Relaxed structures from a DFT study of a Si dangling bond (backed by two Si and one O) near the interface of HfO2/SiO2 on Si(001)

They can include metastable forms and reference structures, such as a clean host or a free molecule. Learned potentials proposed many of the starting structures, and made any amorphous part.

A reaction's end (H4Hf33O130Si122), relaxed in r2SCAN:
289
Lattice="10.8885 0 0 0 10.8885 0 1.0762 -0.3654 37.9438" pbc="T T T"
O 2.866 2.77 0.126
O 8.367 8.104 0.188
Si 9.501 9.269 0.238
Si 4.362 9.602 0.219
Si 4.046 3.892 0.269
Si 2.193 7.221 0.3
Si 1.648 1.717 0.427
Si 7.196 7.014 0.508
Si 7.505 1.802 0.625
Si 9.198 3.578 0.575
Si 0.343 8.202 1.485
Si 2.925 0.033 1.571
Si 8.515 0.012 1.705
Si 5.675 2.814 1.662
Si 3.083 5.551 1.673
Si 5.633 8.274 1.721
Si 0.134 2.776 1.826
Si 8.331 5.403 1.764
Si 9.853 6.82 2.931
Si 4.287 1.391 2.968
Si 1.597 4.215 3.012
Si 1.586 9.581 2.974
Si 7.064 9.579 3.043
Si 6.967 4.127 3.149
Si 4.402 6.843 3.115
Si 9.809 1.32 3.175
Si 2.955 2.784 4.34
Si 8.463 8.182 4.333
Si 5.666 0.053 4.371
Si 8.378 2.725 4.431
Si 0.253 5.521 4.406
Si 2.947 8.214 4.362
Si 0.29 -0.029 4.469
Si 5.679 5.491 4.522
Si 9.771 4.12 5.749
Si 4.317 9.566 5.744
Si 1.634 1.408 5.757
Si 7.01 1.384 5.775
Si 4.282 4.106 5.785
Si 1.603 6.873 5.76
Si 7.105 6.859 5.778
Si 9.772 9.52 5.777
Si 2.979 0.047 7.134
Si 8.393 0.014 7.099
Si 0.244 2.754 7.113
Si 5.662 2.751 7.126
Si 2.94 5.497 7.117
Si 8.427 5.472 7.145
Si 0.239 8.181 7.148
Si 5.699 8.212 7.114
Si 4.34 1.4 8.511
Si 9.746 1.383 8.459
Si 1.591 4.139 8.477
Si 7.028 4.106 8.482
Si 4.327 6.833 8.475
Si 9.775 6.83 8.523
Si 1.601 9.555 8.482
Si 7.056 9.566 8.491
Si 11.084 0 9.817
Si 8.373 2.726 9.838
Si 2.98 2.804 9.825
Si 5.675 5.467 9.85
Si 2.98 8.203 9.842
Si 5.717 0.042 9.857
Si 11.125 5.463 9.873
Si 8.394 8.196 9.867
Si 1.587 1.401 11.066
Si 9.708 4.104 11.185
Si 1.611 6.841 11.207
Si 7.014 6.836 11.216
Si 4.378 9.556 11.192
Si 7.05 1.377 11.276
Si 4.342 4.125 11.263
Si 9.731 9.556 11.258
Si 2.989 0.104 12.398
Si 11.082 2.674 12.427
Si 2.986 5.532 12.599
Si 8.363 5.479 12.57
Si 5.701 8.199 12.627
Si 11.132 8.19 12.573
Si 8.35 -0.022 12.689
Si 5.699 2.745 12.651
Si 1.548 4.058 13.709
Si 1.689 9.624 13.743
Si 4.3 1.33 13.932
Si 9.805 1.342 13.923
Si 9.754 6.832 13.933
Si 7.034 4.138 14.024
Si 4.272 6.935 14.045
Si 7.02 9.5 14.154
Si 2.638 2.531 15.065
Si 10.956 5.197 15.076
Si 0.574 0.197 15.161
Si 8.746 2.984 15.187
Si 3.295 8.787 15.222
Si 5.111 10.416 15.243
Si 5.866 5.778 15.309
Si 8.255 7.861 15.46
O 1.585 1.401 15.614
O 9.863 4.097 15.686
O 7.074 6.779 15.77
H 0.857 5.821 16.161
O 3.058 3.348 16.409
O 8.184 2.204 16.512
H 5.386 -0.04 16.644
O 11.208 10.258 16.561
O 5.125 5.417 16.718
O 2.499 8.66 16.688
O 8.918 8.117 16.953
Si 1.29 9.37 17.533
O 6.467 3.548 17.9
Si 7.858 2.725 18.008
Si 2.588 3.398 17.955
O 10.031 5.928 17.99
O 1.063 3.99 18.082
Si 5.311 4.657 18.121
Si 9.791 7.52 18.194
O 11.23 8.259 18.23
O 9.216 3.488 18.507
O 2.677 1.915 18.571
O 3.822 4.229 18.637
Si 10.496 4.509 18.645
O 1.969 10.273 18.694
O 7.457 1.505 18.965
O 5.945 5.58 19.296
Si 2.065 0.775 19.52
O 9.006 7.752 19.628
O 11.449 1.289 19.887
O 6.661 10.079 19.982
O 10.715 4.758 20.22
Si 7.529 0.553 20.254
O 9.123 0.26 20.449
Si 6.373 5.191 20.81
O 2.926 0.597 20.873
Si 10.388 1.041 21.054
O 7.817 4.536 21.091
Si 9.186 7.997 21.225
Hf 5.988 8.805 21.306
O 5.269 4.159 21.44
O 6.365 6.663 21.516
O 7.066 1.22 21.643
O 10.351 8.962 21.599
O 3.241 5.763 21.668
Hf 9.709 4.473 21.825
O 10.024 2.424 21.9
O 4.138 8.236 21.896
O 9.309 6.586 22.08
O 7.842 8.573 22.051
O 2.831 3.151 22.172
Si 3.874 4.37 22.195
O 1.538 7.703 22.153
O 11.047 0.29 22.335
Si 3.001 7.189 22.375
O 5.387 10.278 22.573
Hf 3.128 1.042 22.786
O 11.278 4.822 23.15
Hf 0.681 9.239 23.128
Hf 7.566 6.636 23.332
O 2.574 9.962 23.288
Hf 6.564 0.857 23.529
O 4.885 1.96 23.579
O 1.576 1.822 23.742
O 6.455 5.01 23.828
O 3.827 4.603 23.855
Hf 10.421 1.547 23.953
O 8.394 1.988 24.007
O 8.845 4.869 23.954
O 5.867 7.615 24.05
O 3.331 7.209 24.051
Hf 4.427 9.196 24.122
Hf 1.831 3.835 24.177
Hf 10.413 6.036 24.736
O 11.446 7.831 24.662
O 10.617 10.609 24.732
O 8.712 7.453 24.791
O 6.206 10.153 24.887
Hf 7.491 3.61 25.019
Hf 5.024 5.926 24.991
O 3.699 0.341 25.059
O 10.979 3.078 25.261
O 6.563 1.675 25.543
O 1.361 5.483 25.473
Hf 4.523 2.203 25.717
O 2.698 3.015 25.903
O 5.572 4.013 25.938
Hf 2.141 7.319 26.013
O 3.698 8.777 26.028
O 6.683 6.272 26.334
O 3.741 6.023 26.514
O 8.588 9.769 26.523
O 9.77 5.992 26.613
Hf 6.806 -0.24 26.749
Hf 8.279 7.586 26.784
Hf 10.505 10.425 26.787
O 1.435 0.78 26.853
O 7.976 3.752 26.916
O 1.26 9.121 26.867
Hf 3.002 10.478 26.9
O 9.903 1.455 27.038
Hf 0.914 2.717 27.156
O 4.668 0.898 27.352
O 6.471 8.822 27.548
Hf 6.489 4.913 27.898
O 9.952 7.939 28.024
O 1.925 6.904 28.073
O 7.242 1.135 28.189
O 10.364 3.911 28.218
O 2.216 3.782 28.324
Hf 8.854 2.489 28.389
O 4.883 3.674 28.464
Hf 3.355 5.464 28.499
O 8.003 6.165 28.559
Hf 9.934 5.852 28.751
O 5.199 6.389 28.851
O 2.744 9.726 28.862
O 10.597 10.33 28.871
Hf 11.7 8.508 28.976
Hf 5.57 1.875 29.202
O 0.883 1.867 29.36
O 7.277 3.467 29.414
Hf 5.736 8.331 29.374
O 5.383 10.496 29.657
O 3.697 1.516 29.897
O 11.044 6.926 30.115
Hf 2.317 2.97 30.212
O 9.232 1.856 30.287
O 2.856 5.108 30.382
O 7.351 8.201 30.353
Hf 3.577 10.371 30.513
Hf 10.873 0.48 30.586
O 9.512 4.627 30.794
O 4.374 8.475 30.867
O 0.892 9.357 30.885
O 5.836 2.478 31.244
Hf 7.899 3.235 31.403
O 1.915 0.861 31.608
O 1.031 3.668 31.697
Si 7.685 8.399 31.92
Si 10.549 4.473 32.015
O 3.488 3.387 32.058
O 7.046 4.916 32.086
Hf 11.142 7.851 32.134
O 2.37 7.202 32.237
O 9.148 7.848 32.186
O 9.86 0.086 32.289
O 7.433 9.953 32.282
Si 4.807 2.598 32.508
Hf 2.49 5.181 32.474
O 11.205 5.801 32.65
O 7.791 1.71 32.684
O 6.482 7.586 32.746
O 3.188 9.842 32.676
Si 8.382 0.232 32.908
O 4.23 1.122 32.894
O 4.702 5.946 32.941
Hf 4.035 7.955 32.928
Si 2.719 0.474 32.994
O 9.74 3.56 33.134
Si 6.351 5.936 33.098
O 5.413 3.33 33.835
O 11.178 8.697 33.922
O 1.906 0.769 34.322
O 2.437 5.223 34.434
O 8.216 0.016 34.539
O 7.156 5.834 34.513
Si 9.959 3.4 34.791
O 3.379 7.671 34.772
O 11.49 2.862 35.105
O 9.253 7.431 35.228
O 3.456 2.557 35.32
O 9.558 4.858 35.342
O 8.815 2.406 35.387
Si 5.073 2.822 35.361
Si 2.449 6.496 35.435
Si 10.741 8.121 35.358
Si 7.733 1.211 35.494
O 6.151 1.571 35.473
Si 1.944 1.934 35.463
Si 8.444 6.053 35.497
O 11.817 6.977 35.745
O 5.45 3.81 36.596
O 10.78 9.232 36.573
O 1.89 1.241 36.921
O 2.971 5.999 36.884
O 7.822 6.038 36.992
O 7.906 0.622 37.084
H 10.734 3.603 37.176
H 7.177 -0.112 37.31
O 4.295 8.029 37.764

A reaction's end (H4Hf33O130Si122), relaxed in r2SCAN:
289
Lattice="10.8885 0 0 0 10.8885 0 1.0762 -0.3654 37.9438" pbc="T T T"
O 2.855 2.752 0.138
Si 4.319 9.61 0.1
O 8.328 8.115 0.184
Si 9.456 9.284 0.247
Si 4.045 3.864 0.272
Si 1.62 1.715 0.42
Si 1.985 7.052 0.368
Si 7.175 7.004 0.495
Si 7.525 1.817 0.552
Si 9.192 3.597 0.59
Si 2.886 -0.015 1.532
Si 0.259 8.195 1.535
Si 5.682 2.786 1.638
Si 5.555 8.263 1.649
Si 8.483 0.035 1.702
Si 3.073 5.503 1.704
Si 0.115 2.772 1.833
Si 8.304 5.405 1.776
Si 4.267 1.363 2.928
Si 1.568 4.185 3.035
Si 9.795 6.804 2.97
Si 1.565 9.567 2.979
Si 7.007 9.573 2.993
Si 6.934 4.114 3.142
Si 4.375 6.851 3.108
Si 9.79 1.31 3.178
Si 2.938 2.748 4.33
Si 8.398 8.184 4.325
Si 5.632 0.037 4.352
Si 8.353 2.716 4.424
Si 0.224 5.506 4.419
Si 2.92 8.204 4.369
Si 0.261 -0.039 4.473
Si 5.651 5.481 4.511
Si 4.293 9.558 5.744
Si 1.613 1.391 5.76
Si 6.981 1.37 5.76
Si 4.255 4.088 5.772
Si 9.74 4.104 5.754
Si 7.067 6.849 5.778
Si 1.575 6.86 5.764
Si 9.731 9.51 5.766
Si 2.956 0.035 7.138
Si 8.362 0.007 7.095
Si 0.221 2.74 7.112
Si 5.639 2.74 7.117
Si 2.915 5.479 7.112
Si 8.399 5.464 7.143
Si 0.204 8.173 7.14
Si 5.669 8.203 7.116
Si 4.319 1.391 8.508
Si 9.721 1.371 8.457
Si 1.567 4.126 8.476
Si 7.003 4.093 8.477
Si 4.3 6.818 8.472
Si 9.748 6.82 8.522
Si 1.572 9.542 8.477
Si 7.031 9.557 8.49
Si 11.06 -0.01 9.815
Si 8.351 2.717 9.835
Si 2.958 2.795 9.824
Si 5.652 5.456 9.847
Si 2.953 8.19 9.838
Si 5.696 0.034 9.856
Si 11.102 5.453 9.871
Si 8.371 8.187 9.866
Si 1.565 1.39 11.063
Si 9.687 4.093 11.184
Si 1.589 6.831 11.206
Si 6.992 6.825 11.214
Si 4.355 9.544 11.188
Si 7.03 1.368 11.275
Si 4.321 4.115 11.262
Si 9.71 9.546 11.257
Si 2.968 0.094 12.396
Si 11.063 2.665 12.425
Si 5.681 2.737 12.65
Si 2.967 5.524 12.598
Si 8.342 5.469 12.569
Si 5.681 8.189 12.625
Si 11.113 8.182 12.572
Si 8.332 -0.03 12.689
Si 1.532 4.049 13.707
Si 1.671 9.615 13.744
Si 4.282 1.32 13.927
Si 9.788 1.333 13.924
Si 9.736 6.823 13.93
Si 7.016 4.128 14.026
Si 4.256 6.925 14.045
Si 7.004 9.49 14.152
Si 2.626 2.525 15.064
Si 10.94 5.189 15.072
Si 0.56 0.192 15.163
Si 8.731 2.975 15.188
Si 3.28 8.78 15.221
Si 5.096 10.409 15.239
Si 5.852 5.771 15.31
Si 8.242 7.854 15.46
O 1.571 1.398 15.614
O 9.847 4.091 15.684
O 7.061 6.772 15.769
H 0.841 5.815 16.157
O 3.054 3.341 16.406
O 8.178 2.196 16.518
H 5.37 -0.046 16.64
O 11.199 10.256 16.567
O 5.115 5.414 16.722
O 2.489 8.658 16.69
O 8.909 8.107 16.953
Si 1.283 9.369 17.536
O 6.468 3.551 17.901
Si 7.857 2.724 18.012
Si 2.587 3.393 17.953
O 10.027 5.924 17.993
O 1.063 3.987 18.079
Si 5.31 4.655 18.125
Si 9.785 7.515 18.194
O 11.223 8.256 18.231
O 9.219 3.483 18.509
O 2.676 1.909 18.567
O 3.821 4.222 18.639
Si 10.497 4.505 18.646
O 1.964 10.269 18.699
O 7.454 1.509 18.976
O 5.944 5.579 19.299
Si 2.067 0.772 19.523
O 9.005 7.751 19.632
O 0.565 1.291 19.894
O 6.666 10.082 19.991
O 10.722 4.755 20.219
Si 7.533 0.556 20.262
O 9.129 0.263 20.451
Si 6.384 5.194 20.811
O 2.932 0.597 20.874
Si 10.392 1.043 21.06
O 7.829 4.54 21.09
Si 9.197 7.999 21.227
Hf 5.998 8.807 21.316
O 5.283 4.161 21.445
O 6.378 6.667 21.517
O 10.365 8.962 21.596
O 7.076 1.221 21.655
O 3.253 5.766 21.671
Hf 9.719 4.474 21.828
O 10.032 2.426 21.906
O 4.147 8.24 21.894
O 9.323 6.589 22.084
O 7.856 8.576 22.057
O 2.847 3.152 22.176
Si 3.888 4.373 22.199
O 1.548 7.704 22.16
O 11.05 0.29 22.341
Si 3.013 7.193 22.378
O 5.395 10.283 22.583
Hf 3.145 1.042 22.786
Hf 0.693 9.242 23.13
O 11.29 4.82 23.152
Hf 7.581 6.641 23.335
O 2.586 9.966 23.294
Hf 6.578 0.856 23.541
O 4.899 1.961 23.59
O 1.592 1.82 23.742
O 6.469 5.014 23.831
O 3.839 4.607 23.858
Hf 10.435 1.548 23.96
O 8.408 1.988 24.015
O 8.858 4.871 23.956
O 5.879 7.62 24.048
O 3.344 7.214 24.054
Hf 4.438 9.2 24.132
Hf 1.845 3.835 24.179
Hf 10.427 6.039 24.737
O 11.459 7.837 24.668
O 10.635 10.611 24.741
O 8.724 7.456 24.795
O 6.221 10.152 24.899
Hf 7.503 3.613 25.02
Hf 5.04 5.93 24.992
O 3.717 0.338 25.072
O 10.998 3.076 25.266
O 1.376 5.487 25.471
O 6.579 1.677 25.553
Hf 4.539 2.202 25.726
O 2.715 3.017 25.907
O 5.585 4.016 25.943
Hf 2.154 7.323 26.012
O 3.716 8.775 26.037
O 6.693 6.28 26.338
O 3.756 6.027 26.514
O 8.605 9.771 26.53
O 9.786 5.999 26.613
Hf 6.823 -0.24 26.762
Hf 8.297 7.588 26.791
Hf 10.524 10.424 26.794
O 1.459 0.778 26.863
O 7.992 3.763 26.914
O 1.283 9.125 26.877
Hf 3.025 10.476 26.915
O 9.925 1.455 27.044
Hf 0.937 2.718 27.161
O 4.691 0.897 27.364
O 6.491 8.829 27.576
Hf 6.506 4.92 27.903
O 9.973 7.946 28.028
O 1.938 6.904 28.072
O 7.262 1.134 28.203
O 10.388 3.916 28.207
O 2.236 3.798 28.326
Hf 8.873 2.499 28.384
O 4.898 3.677 28.474
Hf 3.376 5.478 28.494
O 8.024 6.172 28.556
Hf 9.956 5.858 28.756
O 5.215 6.401 28.857
O 2.789 9.705 28.879
O 10.623 10.334 28.882
Hf 0.837 8.513 28.981
Hf 5.591 1.879 29.213
O 0.927 1.869 29.357
O 7.297 3.473 29.41
Hf 5.748 8.341 29.403
O 5.395 10.487 29.686
O 3.718 1.504 29.905
O 11.071 6.942 30.119
Hf 2.355 2.976 30.2
O 9.283 1.887 30.276
O 2.892 5.139 30.386
O 7.362 8.197 30.378
Hf 3.589 10.365 30.545
Hf 10.898 0.493 30.59
O 9.537 4.672 30.742
O 4.408 8.477 30.944
O 0.94 9.36 30.89
O 5.848 2.499 31.241
Hf 7.927 3.25 31.4
O 1.941 0.846 31.617
O 1.056 3.691 31.656
Si 7.7 8.403 31.945
Si 10.577 4.509 31.96
O 3.506 3.39 32.061
O 7.058 4.932 32.074
Hf 11.154 7.876 32.141
O 9.164 7.843 32.196
O 9.873 0.08 32.269
O 2.397 7.227 32.327
O 7.453 9.951 32.314
Si 4.827 2.599 32.514
Hf 2.516 5.188 32.453
O 7.81 1.706 32.619
O 11.242 5.822 32.615
O 3.201 9.834 32.749
O 6.496 7.59 32.774
Si 8.403 0.245 32.922
O 4.248 1.117 32.881
Si 2.735 0.477 33.014
O 4.713 5.953 32.964
Hf 4.063 7.962 32.988
O 9.756 3.603 33.064
Si 6.368 5.934 33.102
O 5.433 3.318 33.844
O 11.177 8.733 33.926
O 1.907 0.787 34.325
O 2.426 5.175 34.421
O 8.26 0.069 34.542
O 7.171 5.825 34.515
Si 9.973 3.446 34.73
O 3.448 7.586 34.932
O 11.499 2.893 35.071
O 8.772 2.519 35.237
O 9.232 7.473 35.227
O 3.479 2.543 35.321
O 9.628 4.923 35.278
Si 5.107 2.799 35.375
Si 2.393 6.412 35.441
Si 10.724 8.146 35.352
O 6.196 1.577 35.517
Si 1.947 1.964 35.455
Si 8.47 6.063 35.48
Si 7.806 1.244 35.558
O 11.789 6.972 35.695
O 5.43 3.819 36.606
H 4.027 7.889 36.619
O 10.801 9.224 36.59
O 1.865 1.274 36.914
O 2.805 5.87 36.923
O 8.178 0.797 37.05
O 7.853 6.005 36.976
H 10.749 3.653 37.202
O 4.103 7.917 37.609

A reaction's end (H4Hf33O130Si122), relaxed in r2SCAN:
289
Lattice="10.8885 0 0 0 10.8885 0 1.0762 -0.3654 37.9438" pbc="T T T"
O 2.86 2.733 0.129
O 8.323 8.116 0.183
Si 9.468 9.271 0.248
Si 4.04 3.858 0.273
Si 1.597 1.737 0.405
Si 2.01 7.051 0.361
Si 4.109 9.39 0.403
Si 7.206 6.974 0.482
Si 7.518 1.801 0.553
Si 9.189 3.583 0.59
Si 0.248 8.15 1.528
Si 2.832 0.055 1.6
Si 5.681 2.783 1.639
Si 8.491 0.023 1.7
Si 3.036 5.466 1.706
Si 5.639 8.199 1.729
Si 0.107 2.769 1.841
Si 8.314 5.388 1.783
Si 4.277 1.381 2.963
Si 9.791 6.798 2.984
Si 1.536 9.534 2.986
Si 7.04 9.577 3.033
Si 6.933 4.106 3.146
Si 1.568 4.162 3.058
Si 4.349 6.808 3.116
Si 9.79 1.298 3.181
Si 5.635 0.03 4.372
Si 2.934 2.742 4.364
Si 8.355 2.709 4.429
Si 0.22 5.494 4.429
Si 2.918 8.192 4.375
Si 8.409 8.17 4.357
Si 5.651 5.47 4.522
Si 0.263 10.84 4.481
Si 1.612 1.376 5.778
Si 6.986 1.366 5.773
Si 4.256 4.085 5.792
Si 9.739 4.095 5.765
Si 1.573 6.849 5.773
Si 7.063 6.84 5.794
Si 4.29 9.546 5.754
Si 9.74 9.502 5.785
Si 8.366 0 7.106
Si 0.219 2.731 7.124
Si 5.641 2.733 7.13
Si 2.915 5.475 7.127
Si 5.667 8.194 7.13
Si 2.956 0.021 7.151
Si 8.398 5.453 7.155
Si 0.21 8.163 7.155
Si 4.319 1.383 8.518
Si 9.721 1.364 8.47
Si 1.566 4.118 8.486
Si 7.003 4.086 8.492
Si 4.299 6.812 8.487
Si 9.748 6.811 8.531
Si 1.574 9.532 8.493
Si 7.032 9.55 8.499
Si 11.061 -0.018 9.826
Si 8.351 2.71 9.848
Si 2.959 2.787 9.833
Si 5.697 0.028 9.865
Si 5.652 5.449 9.858
Si 11.102 5.446 9.881
Si 2.954 8.183 9.853
Si 8.371 8.18 9.875
Si 1.566 1.383 11.072
Si 9.687 4.087 11.194
Si 1.588 6.823 11.217
Si 6.993 6.819 11.223
Si 4.357 9.539 11.197
Si 7.03 1.362 11.286
Si 4.321 4.108 11.272
Si 9.71 9.539 11.266
Si 2.97 0.089 12.404
Si 11.064 2.658 12.433
Si 2.968 5.517 12.606
Si 8.343 5.463 12.578
Si 5.683 8.185 12.633
Si 11.113 8.176 12.581
Si 8.332 -0.036 12.697
Si 5.681 2.731 12.659
Si 1.531 4.043 13.713
Si 1.671 9.61 13.751
Si 4.282 1.315 13.936
Si 9.789 1.327 13.93
Si 9.736 6.817 13.938
Si 7.015 4.123 14.034
Si 4.256 6.922 14.05
Si 7.004 9.485 14.159
Si 2.625 2.52 15.071
Si 10.941 5.184 15.079
Si 0.56 0.186 15.17
Si 8.731 2.969 15.194
Si 3.28 8.775 15.228
Si 5.096 10.403 15.248
Si 5.851 5.769 15.316
Si 8.242 7.849 15.466
O 1.57 1.393 15.618
O 9.848 4.085 15.686
O 7.061 6.767 15.772
H 0.845 5.81 16.16
O 3.054 3.34 16.409
O 8.18 2.189 16.521
H 5.371 -0.052 16.648
O 11.198 10.25 16.571
O 5.106 5.417 16.723
O 2.489 8.653 16.695
O 8.911 8.106 16.954
Si 1.283 9.364 17.544
O 6.471 3.559 17.886
Si 7.855 2.725 18.014
Si 2.587 3.39 17.958
O 10.026 5.92 17.988
O 1.063 3.984 18.08
Si 5.308 4.656 18.125
Si 9.784 7.511 18.197
O 11.224 8.249 18.233
O 9.218 3.481 18.508
O 2.678 1.904 18.566
O 3.822 4.218 18.64
Si 10.496 4.504 18.648
O 1.964 10.267 18.702
O 7.438 1.516 18.977
O 5.944 5.58 19.295
Si 2.068 0.771 19.527
O 9.001 7.748 19.628
O 0.566 1.293 19.891
O 6.664 10.083 19.986
O 10.721 4.76 20.218
Si 7.53 0.557 20.259
O 9.128 0.271 20.436
Si 6.384 5.198 20.81
O 2.933 0.597 20.875
Si 10.389 1.047 21.055
O 7.828 4.542 21.083
Si 9.195 8.002 21.223
Hf 5.996 8.812 21.317
O 5.281 4.165 21.44
O 6.38 6.672 21.51
O 10.366 8.965 21.583
O 7.078 1.22 21.653
O 3.251 5.769 21.664
Hf 9.717 4.478 21.828
O 10.029 2.431 21.899
O 4.143 8.243 21.88
O 9.32 6.593 22.078
O 7.856 8.582 22.054
O 2.847 3.155 22.17
Si 3.886 4.377 22.194
O 1.546 7.706 22.152
O 11.041 0.292 22.336
Si 3.01 7.196 22.37
O 5.388 10.29 22.579
Hf 3.146 1.046 22.789
O 11.29 4.826 23.146
Hf 0.689 9.245 23.123
Hf 7.58 6.649 23.332
O 2.581 9.967 23.288
Hf 6.576 0.861 23.54
O 4.9 1.97 23.585
O 1.587 1.824 23.735
O 6.467 5.021 23.819
O 3.837 4.613 23.852
O 8.857 4.876 23.95
Hf 10.432 1.551 23.958
O 8.406 1.994 24.008
O 3.343 7.219 24.046
O 5.877 7.629 24.038
Hf 4.434 9.206 24.127
Hf 1.843 3.839 24.174
Hf 10.427 6.043 24.734
O 11.459 7.839 24.66
O 10.631 10.613 24.733
O 8.727 7.464 24.788
O 6.217 10.157 24.893
Hf 7.501 3.619 25.012
Hf 5.037 5.936 24.984
O 3.713 0.346 25.057
O 10.996 3.084 25.258
O 6.578 1.682 25.548
O 1.376 5.491 25.467
Hf 4.539 2.21 25.722
O 2.713 3.02 25.899
O 5.585 4.022 25.929
Hf 2.153 7.327 26.009
O 3.712 8.782 26.03
O 6.696 6.282 26.323
O 3.756 6.033 26.507
O 8.599 9.779 26.522
O 9.786 6.004 26.608
Hf 6.815 -0.236 26.758
O 1.452 0.785 26.848
Hf 8.294 7.596 26.783
Hf 10.518 10.43 26.788
O 7.992 3.767 26.905
O 1.277 9.129 26.867
Hf 3.016 10.483 26.904
O 9.92 1.462 27.032
Hf 0.934 2.724 27.157
O 4.687 0.898 27.352
O 6.491 8.825 27.557
Hf 6.505 4.924 27.891
O 9.969 7.953 28.019
O 1.941 6.912 28.069
O 7.262 1.141 28.192
O 10.385 3.922 28.201
O 2.236 3.799 28.318
Hf 8.872 2.504 28.377
O 4.901 3.675 28.451
Hf 3.374 5.48 28.491
O 8.019 6.181 28.547
Hf 9.951 5.863 28.75
O 5.22 6.397 28.846
O 2.768 9.728 28.865
O 10.615 10.342 28.872
Hf 0.83 8.521 28.975
Hf 5.593 1.887 29.203
O 0.92 1.876 29.346
O 7.294 3.479 29.402
Hf 5.76 8.337 29.387
O 5.404 10.494 29.659
O 3.722 1.515 29.895
O 11.065 6.945 30.111
Hf 2.351 2.978 30.199
O 9.274 1.889 30.271
O 2.901 5.121 30.378
O 7.375 8.211 30.367
Hf 3.6 10.371 30.519
Hf 10.894 0.498 30.583
O 9.533 4.673 30.738
O 4.399 8.479 30.887
O 0.918 9.37 30.883
O 5.846 2.509 31.236
Hf 7.923 3.253 31.393
O 1.938 0.866 31.602
O 1.05 3.696 31.652
Si 7.706 8.411 31.936
Si 10.572 4.512 31.956
O 3.498 3.388 32.068
O 7.067 4.935 32.072
Hf 11.16 7.876 32.136
O 9.167 7.85 32.197
O 9.876 0.099 32.273
O 2.39 7.219 32.255
O 7.457 9.959 32.307
Si 4.826 2.604 32.51
Hf 2.509 5.192 32.457
O 7.803 1.714 32.625
O 11.23 5.823 32.62
O 3.202 9.844 32.696
O 6.497 7.597 32.755
Si 8.403 0.253 32.917
O 4.253 1.122 32.881
O 4.719 5.951 32.941
Si 2.738 0.481 32.99
Hf 4.05 7.96 32.955
O 9.753 3.6 33.06
Si 6.369 5.944 33.089
O 5.436 3.319 33.843
O 11.19 8.726 33.926
O 1.917 0.783 34.311
O 2.431 5.205 34.419
O 8.256 0.071 34.541
O 7.179 5.84 34.503
Si 9.975 3.445 34.722
O 3.408 7.624 34.813
O 11.5 2.889 35.062
O 9.25 7.472 35.235
O 3.479 2.544 35.323
O 8.779 2.517 35.251
O 9.631 4.919 35.276
Si 1.948 1.962 35.437
Si 5.107 2.801 35.37
Si 2.435 6.46 35.437
Si 10.748 8.143 35.356
O 6.191 1.572 35.518
Si 8.478 6.065 35.466
Si 7.805 1.247 35.553
O 11.815 6.986 35.726
O 5.436 3.809 36.611
O 10.801 9.229 36.595
O 1.857 1.274 36.902
O 2.864 5.891 36.9
O 7.858 5.998 36.967
O 8.154 0.785 37.052
H 5.835 9.597 37.136
H 10.751 3.641 37.205
O 4.104 7.889 37.87
